Relaxed crystal structures

SnCl3 (R-3), relaxed in r2SCAN+rVV10:
{"group": "R-3", "cell": {"a": 6.417, "c": 17.984}, "sites": [["Sn", "3a", 0, 0, 0], ["Sn", "3b", 0, 0, 0.5], ["Cl", "18f", 0.328, 0.297, 0.078]]}

Sn2Br3Cl3 (R3), relaxed in r2SCAN+rVV10:
{"group": "R3", "cell": {"a": 6.645, "c": 18.36}, "sites": [["Sn", "3a", 0, 0, 0], ["Sn", "3a", 0, 0, 0.4926], ["Cl", "9b", 0.3183, 0.2885, 0.0756], ["Br", "9b", -0.3373, -0.3096, -0.0821]]}

SnCl3 (R-3), relaxed in r2SCAN:
{"group": "R-3", "cell": {"a": 6.51, "c": 18.123}, "sites": [["Sn", "3a", 0, 0, 0], ["Sn", "3b", 0, 0, 0.5], ["Cl", "18f", 0.3202, 0.2977, 0.0778]]}

HgSnCl3 (C2/m), relaxed in r2SCAN+rVV10:
{"group": "C2/m", "cell": {"a": 11.898, "b": 4.073, "c": 11.641, "beta": 107.21}, "sites": [["Hg", "4i", 0.9132, 0, 0.044], ["Sn", "4i", 0.1872, 0, 0.3315], ["Cl", "4i", 0.7494, 0, 0.1288], ["Cl", "4i", 0.5198, 0, 0.2762], ["Cl", "4i", 0.1495, 0, 0.5408]]}

SnICl2 (P-1), relaxed in r2SCAN+rVV10:
{"group": "P-1", "cell": {"a": 4.158, "b": 5.696, "c": 11.181, "alpha": 86.22, "beta": 84.59, "gamma": 95.53}, "sites": [["Sn", "2i", 0.7377, 0.1409, 0.1525], ["Cl", "2i", 0.711, 0.7561, 0.0393], ["Cl", "2i", 0.1695, 0.9179, 0.2707], ["I", "2i", 0.3818, 0.3234, 0.436]]}

SnCl3 (P312), relaxed in r2SCAN+rVV10:
{"group": "P312", "cell": {"a": 6.402, "c": 6.093}, "sites": [["Sn", "1a", 0, 0, 0], ["Sn", "1d", "1/3", "2/3", 0.5], ["Cl", "6l", 0.3247, 0.3035, 0.2308]]}

SnCl3 (P312), relaxed in r2SCAN:
{"group": "P312", "cell": {"a": 6.943, "c": 6.327}, "sites": [["Sn", "1a", 0, 0, 0], ["Sn", "1c", "1/3", "2/3", 0], ["Cl", "6l", 0.2868, 0.2889, 0.2261]]}

SnCl3 (R-3), relaxed in r2SCAN:
{"group": "R-3", "cell": {"a": 10.947, "c": 7.187}, "sites": [["Sn", "3a", 0, 0, 0], ["Sn", "3b", 0, 0, 0.5], ["Cl", "18f", 0.1664, 0.1906, 0.2048]]}

SnCl3 (C2), relaxed in r2SCAN:
{"group": "C2", "cell": {"a": 6.649, "b": 12.05, "c": 6.633, "beta": 109.75}, "sites": [["Sn", "2a", 0, 0, 0], ["Sn", "2b", 0, 0.1766, 0.5], ["Cl", "4c", 0.782, 0.0146, 0.2443], ["Cl", "4c", 0.2328, 0.1461, 0.2232], ["Cl", "4c", 0.2352, 0.8625, 0.2176]]}

SnCl3 (C2), relaxed in r2SCAN+rVV10:
{"group": "C2", "cell": {"a": 6.342, "b": 11.74, "c": 6.601, "beta": 108.95}, "sites": [["Sn", "2a", 0, 0, 0], ["Sn", "2b", 0, 0.1778, 0.5], ["Cl", "4c", 0.7721, 0.0096, 0.2458], ["Cl", "4c", 0.2442, 0.1494, 0.2196], ["Cl", "4c", 0.242, 0.8578, 0.2189]]}

SnCl3 (R3), relaxed in r2SCAN+rVV10:
{"group": "R3", "cell": {"a": 6.801, "c": 17.067}, "sites": [["Sn", "3a", 0, 0, 0], ["Sn", "3a", 0, 0, 0.3147], ["Cl", "9b", 0.2543, 0.3241, 0.0855], ["Cl", "9b", -0.2532, -0.325, -0.0788]]}

SnCl3 (P31c), relaxed in r2SCAN+rVV10:
{"group": "P31c", "cell": {"a": 6.787, "c": 11.515}, "sites": [["Sn", "2b", "2/3", "1/3", 0.25], ["Sn", "2a", 0, 0, 0.218], ["Cl", "6c", 0.9192, 0.6633, 0.3751], ["Cl", "6c", 0.4174, 0.0065, 0.133]]}
